Relaxed surfaces of Re3Ir11Al16 (Cmmm)

Miller indices refer to the conventional cell with roughly a = 44.4 Å, b = 4.3 Å, c = 4.3 Å. A slab's termination, or an adsorbate's site, needn't be the most stable one. Unless it was free, the lattice is the bulk crystal's, which may come from another functional.

A (100) slab (16 Al, 11 Ir and 3 Re atoms), relaxed in r2SCAN:
30
Lattice="4.2817 0 0 0 4.2842 0 0 0 35.2351" pbc="T T F"
Al 0 0 7.342
Al 2.141 2.142 7.341
Re 0 2.142 8.536
Ir 2.141 0 8.712
Al 0 0 10.14
Al 2.141 2.142 10.14
Ir 0 2.142 11.628
Ir 2.141 0 11.69
Al 0 0 13.153
Al 2.141 2.142 13.153
Ir 2.141 0 14.635
Ir 0 2.142 14.61
Al 0 0 16.166
Al 2.141 2.142 16.166
Ir 2.141 0 17.618
Re 0 2.142 17.618
Al 0 0 19.069
Al 2.141 2.142 19.069
Ir 2.141 0 20.6
Ir 0 2.142 20.625
Al 0 0 22.082
Al 2.141 2.142 22.082
Ir 2.141 0 23.545
Ir 0 2.142 23.607
Al 0 0 25.095
Al 2.141 2.142 25.095
Ir 2.141 0 26.523
Re 0 2.142 26.699
Al 0 0 27.893
Al 2.141 2.142 27.894

A (100) slab with CO added as an adsorbate (32 Al, 1 C, 22 Ir, 1 O and 6 Re atoms), relaxed in r2SCAN with the first 32 atoms held:
62
Lattice="4.2817 4.2842 0 -4.2817 4.2842 0 0 0 35.2351" pbc="T T F"
Al 0 0 6.092
Al -2.141 2.142 6.091
Al 2.141 2.142 6.091
Al 0 4.284 6.092
Re 0 2.142 7.286
Re 0 6.426 7.286
Ir -2.141 4.284 7.462
Ir 2.141 4.284 7.462
Al 0 0 8.89
Al -2.141 2.142 8.89
Al 2.141 2.142 8.89
Al 0 4.284 8.89
Ir 0 2.142 10.378
Ir -2.141 4.284 10.44
Ir 2.141 4.284 10.44
Ir 0 6.426 10.378
Al 0 0 11.903
Al -2.141 2.142 11.903
Al 2.141 2.142 11.903
Al 0 4.284 11.903
Ir 0 2.142 13.36
Ir -2.141 4.284 13.385
Ir 2.141 4.284 13.385
Ir 0 6.426 13.36
Al 0 0 14.916
Al -2.141 2.142 14.916
Al 2.141 2.142 14.916
Al 0 4.284 14.916
Re 0 2.142 16.368
Ir -2.141 4.284 16.368
Ir 2.141 4.284 16.368
Re 0 6.426 16.368
Al 0 0 17.82
Al -2.142 2.142 17.819
Al 2.142 2.142 17.819
Al 0 4.286 17.819
Ir 0 2.145 19.362
Ir -2.139 4.285 19.355
Ir 2.139 4.285 19.355
Ir 0 6.428 19.378
Al 0 0.011 20.833
Al -2.133 2.144 20.83
Al 2.133 2.144 20.83
Al 0 4.278 20.84
Ir 0 2.138 22.335
Ir -2.145 4.287 22.308
Ir 2.145 4.287 22.308
Ir 0 6.432 22.349
Al -2.102 6.424 23.834
Al 2.102 6.424 23.834
Al 0 0.006 23.882
Al 0 4.312 23.862
Ir -2.135 4.284 25.314
Ir 2.135 4.284 25.314
Re 0 2.181 25.358
Re 0 6.449 25.476
Al -2.116 6.397 26.637
Al 2.116 6.397 26.637
Al 0 0.05 26.805
Al 0 4.296 26.787
C 0 1.999 27.392
O 0 3.072 28.221

A (100) slab with CO added as an adsorbate (32 Al, 1 C, 22 Ir, 1 O and 6 Re atoms), relaxed in r2SCAN with the first 32 atoms held:
62
Lattice="4.2817 4.2842 0 -4.2817 4.2842 0 0 0 35.2351" pbc="T T F"
Al 0 0 6.092
Al -2.141 2.142 6.091
Al 2.141 2.142 6.091
Al 0 4.284 6.092
Re 0 2.142 7.286
Re 0 6.426 7.286
Ir -2.141 4.284 7.462
Ir 2.141 4.284 7.462
Al 0 0 8.89
Al -2.141 2.142 8.89
Al 2.141 2.142 8.89
Al 0 4.284 8.89
Ir 0 2.142 10.378
Ir -2.141 4.284 10.44
Ir 2.141 4.284 10.44
Ir 0 6.426 10.378
Al 0 0 11.903
Al -2.141 2.142 11.903
Al 2.141 2.142 11.903
Al 0 4.284 11.903
Ir 0 2.142 13.36
Ir -2.141 4.284 13.385
Ir 2.141 4.284 13.385
Ir 0 6.426 13.36
Al 0 0 14.916
Al -2.141 2.142 14.916
Al 2.141 2.142 14.916
Al 0 4.284 14.916
Re 0 2.142 16.368
Ir -2.141 4.284 16.368
Ir 2.141 4.284 16.368
Re 0 6.426 16.368
Al 0 4.286 17.821
Al -2.139 6.426 17.822
Al 2.139 6.427 17.823
Al 0.001 8.566 17.823
Ir 2.141 4.284 19.348
Ir 0 2.142 19.35
Ir -2.14 4.285 19.359
Ir -0.001 6.425 19.382
Al -0.001 0.011 20.838
Al -2.13 2.142 20.838
Al 2.126 2.148 20.843
Al 0.006 4.269 20.843
Ir -0.003 2.139 22.311
Ir -2.14 4.285 22.313
Ir 2.147 4.291 22.293
Ir -0.001 6.426 22.354
Al 0.005 4.308 23.855
Al -2.118 6.432 23.856
Al 2.087 6.451 23.877
Al 0.025 8.515 23.877
Re -0.031 2.111 25.266
Ir 2.151 4.295 25.265
Ir -2.107 4.318 25.368
Re -0.027 6.399 25.553
Al 2.039 2.257 26.769
Al 0.115 4.183 26.769
Al 4.26 4.286 26.773
Al 2.142 6.404 26.773
C -0.208 1.934 27.354
O 0.716 2.859 28.055

A (100) slab with CO added as an adsorbate (32 Al, 1 C, 22 Ir, 1 O and 6 Re atoms), relaxed in r2SCAN with the first 32 atoms held:
62
Lattice="4.2817 4.2842 0 -4.2817 4.2842 0 0 0 35.2351" pbc="T T F"
Al 0 0 6.092
Al -2.141 2.142 6.091
Al 2.141 2.142 6.091
Al 0 4.284 6.092
Re 0 2.142 7.286
Re 0 6.426 7.286
Ir -2.141 4.284 7.462
Ir 2.141 4.284 7.462
Al 0 0 8.89
Al -2.141 2.142 8.89
Al 2.141 2.142 8.89
Al 0 4.284 8.89
Ir 0 2.142 10.378
Ir -2.141 4.284 10.44
Ir 2.141 4.284 10.44
Ir 0 6.426 10.378
Al 0 0 11.903
Al -2.141 2.142 11.903
Al 2.141 2.142 11.903
Al 0 4.284 11.903
Ir 0 2.142 13.36
Ir -2.141 4.284 13.385
Ir 2.141 4.284 13.385
Ir 0 6.426 13.36
Al 0 0 14.916
Al -2.141 2.142 14.916
Al 2.141 2.142 14.916
Al 0 4.284 14.916
Re 0 2.142 16.368
Ir -2.141 4.284 16.368
Ir 2.141 4.284 16.368
Re 0 6.426 16.368
Al 0 0 17.819
Al -2.141 2.142 17.818
Al 2.141 2.143 17.819
Al 0.001 4.285 17.818
Ir -0.001 2.143 19.374
Ir -2.139 4.284 19.355
Ir 2.141 4.285 19.355
Ir 0 6.426 19.371
Al -4.28 4.282 20.83
Al 0.002 4.287 20.836
Al -2.138 6.428 20.831
Al 2.138 6.428 20.833
Ir -2.143 4.288 22.305
Ir 2.145 4.284 22.308
Ir -0.001 6.43 22.347
Ir 0.002 2.137 22.354
Al -2.129 2.139 23.838
Al 0.015 4.265 23.844
Al -0.002 0.019 23.867
Al 2.126 2.155 23.857
Ir -2.13 4.286 25.281
Ir 2.164 4.299 25.325
Re -0.009 6.432 25.368
Re 0.023 2.132 25.551
Al 0.005 4.351 26.603
Al 2.08 6.433 26.613
Al -2.03 6.527 26.775
Al -0.058 8.414 26.801
C 0.393 1.561 27.516
O 1.304 2.058 28.335
